Relaxed surfaces of Ba7In3O2 (I4/mmm)

Miller indices refer to the conventional cell with roughly a = 5.5 Å, c = 28.4 Å. A slab's termination, or an adsorbate's site, needn't be the most stable one. Unless it was free, the lattice is the bulk crystal's, which may come from another functional.

A (001) slab (14 Ba, 6 In and 4 O atoms, net moment 0.5 μB), relaxed in r2SCAN:
24
Lattice="5.4531 0 0 0 5.4531 0 0 0 42.0154" pbc="T T F"
Ba 2.727 2.727 7.9
In 0 0 8.32
O 2.727 2.727 10.5
Ba 2.727 0 10.775
Ba 0 2.727 10.775
In 0 0 13.518
Ba 2.727 2.727 13.588
O 2.727 2.727 16.163
Ba 2.727 0 16.351
Ba 0 2.727 16.351
In 0 0 18.821
Ba 2.727 2.727 19.601
Ba 0 0 22.414
In 2.727 2.727 23.194
Ba 2.727 0 25.664
Ba 0 2.727 25.664
O 0 0 25.852
Ba 0 0 28.427
In 2.727 2.727 28.498
Ba 2.727 0 31.24
Ba 0 2.727 31.24
O 0 0 31.515
In 2.727 2.727 33.696
Ba 0 0 34.115
